Relaxed crystal structures

ThHg6 (P4/mmm), relaxed in r2SCAN:
{"group": "P4/mmm", "cell": {"a": 4.956, "c": 7.342}, "sites": [["Th", "1a", 0, 0, 0], ["Hg", "1b", 0, 0, 0.5], ["Hg", "1c", 0.5, 0.5, 0], ["Hg", "4i", 0, 0.5, 0.2809]]}

ThCoIn5 (P4/mmm), relaxed in r2SCAN:
{"group": "P4/mmm", "cell": {"a": 4.636, "c": 7.578}, "sites": [["Th", "1a", 0, 0, 0], ["Co", "1b", 0, 0, 0.5], ["In", "1c", 0.5, 0.5, 0], ["In", "4i", 0, 0.5, 0.3119]]}

LiMgIn5 (P4/mmm), relaxed in r2SCAN:
{"group": "P4/mmm", "cell": {"a": 4.706, "c": 7.536}, "sites": [["Mg", "1a", 0, 0, 0], ["Li", "1b", 0, 0, 0.5], ["In", "1c", 0.5, 0.5, 0], ["In", "4i", 0, 0.5, 0.2847]]}

Li2MgIn4 (P4/mmm), relaxed in r2SCAN:
{"group": "P4/mmm", "cell": {"a": 4.727, "c": 6.874}, "sites": [["Mg", "1a", 0, 0, 0], ["Li", "1b", 0, 0, 0.5], ["Li", "1c", 0.5, 0.5, 0], ["In", "4i", 0, 0.5, 0.2775]]}

Li3Pb4 (P4/mmm), relaxed in r2SCAN:
{"group": "P4/mmm", "cell": {"a": 4.91, "c": 6.94}, "sites": [["Li", "1a", 0, 0, 0], ["Li", "1b", 0, 0, 0.5], ["Li", "1c", 0.5, 0.5, 0], ["Pb", "4i", 0, 0.5, 0.2611]]}

LiCuAl5 (P4/mmm), relaxed in r2SCAN:
{"group": "P4/mmm", "cell": {"a": 4.129, "c": 6.541}, "sites": [["Li", "1a", 0, 0, 0], ["Cu", "1b", 0, 0, 0.5], ["Al", "1c", 0.5, 0.5, 0], ["Al", "4i", 0, 0.5, 0.2856]]}

Li2In5 (P4/mmm), relaxed in r2SCAN:
{"group": "P4/mmm", "cell": {"a": 4.636, "c": 7.498}, "sites": [["Li", "1a", 0, 0, 0], ["Li", "1b", 0, 0, 0.5], ["In", "1c", 0.5, 0.5, 0], ["In", "4i", 0, 0.5, 0.284]]}

LiMgHg5 (P4/mmm), relaxed in PBEsol:
{"group": "P4/mmm", "cell": {"a": 4.492, "c": 7.605}, "sites": [["Li", "1a", 0, 0, 0], ["Mg", "1b", 0, 0, 0.5], ["Hg", "1c", 0.5, 0.5, 0], ["Hg", "4i", 0, 0.5, 0.2688]]}

NaLiIn5 (P4/mmm), relaxed in r2SCAN:
{"group": "P4/mmm", "cell": {"a": 4.722, "c": 7.623}, "sites": [["Na", "1a", 0, 0, 0], ["Li", "1b", 0, 0, 0.5], ["In", "1c", 0.5, 0.5, 0], ["In", "4i", 0, 0.5, 0.2915]]}

LiMg4Sn2 (P4/mmm), relaxed in PBEsol:
{"group": "P4/mmm", "cell": {"a": 4.794, "c": 7.024}, "sites": [["Li", "1a", 0, 0, 0], ["Sn", "1b", 0, 0, 0.5], ["Sn", "1c", 0.5, 0.5, 0], ["Mg", "4i", 0, 0.5, 0.2611]]}

LiMg4InSn (P4/mmm), relaxed in PBEsol:
{"group": "P4/mmm", "cell": {"a": 4.756, "c": 7.039}, "sites": [["Li", "1a", 0, 0, 0], ["Sn", "1b", 0, 0, 0.5], ["In", "1c", 0.5, 0.5, 0], ["Mg", "4i", 0, 0.5, 0.2568]]}

Mg5InGa (P4/mmm), relaxed in PBEsol:
{"group": "P4/mmm", "cell": {"a": 4.613, "c": 7.196}, "sites": [["Mg", "1a", 0, 0, 0], ["Ga", "1b", 0, 0, 0.5], ["In", "1c", 0.5, 0.5, 0], ["Mg", "4i", 0, 0.5, 0.2856]]}

Mg5InGa (P4/mmm), relaxed in r2SCAN:
{"group": "P4/mmm", "cell": {"a": 4.633, "c": 7.167}, "sites": [["Mg", "1a", 0, 0, 0], ["Ga", "1b", 0, 0, 0.5], ["In", "1c", 0.5, 0.5, 0], ["Mg", "4i", 0, 0.5, 0.2849]]}

Mg5InGa (C2/m), relaxed in r2SCAN:
{"group": "I2/m", "cell": {"a": 7.197, "b": 6.07, "c": 13.774, "beta": 90.83}, "sites": [["Ga", "4i", 0.268, 0, 0.1157], ["In", "4i", 0.7635, 0, 0.3692], ["Mg", "4i", 0.6529, 0, 0.0877], ["Mg", "4i", 0.1609, 0, 0.417], ["Mg", "8j", 0.0288, 0.2504, 0.2319], ["Mg", "4g", 0, 0.2446, 0]]}

Mg5InGa (Ima2), relaxed in r2SCAN:
{"group": "Ima2", "cell": {"a": 6.119, "b": 7.075, "c": 13.926}, "sites": [["Ga", "4b", 0.25, 0.2636, 0.12], ["In", "4b", 0.25, 0.7354, 0.8758], ["Mg", "4b", 0.25, 0.6516, 0.0843], ["Mg", "4b", 0.25, 0.3333, 0.9143], ["Mg", "4a", 0, 0, 0.0046], ["Mg", "4a", 0, 0, 0.2278], ["Mg", "4a", 0, 0, 0.7605]]}
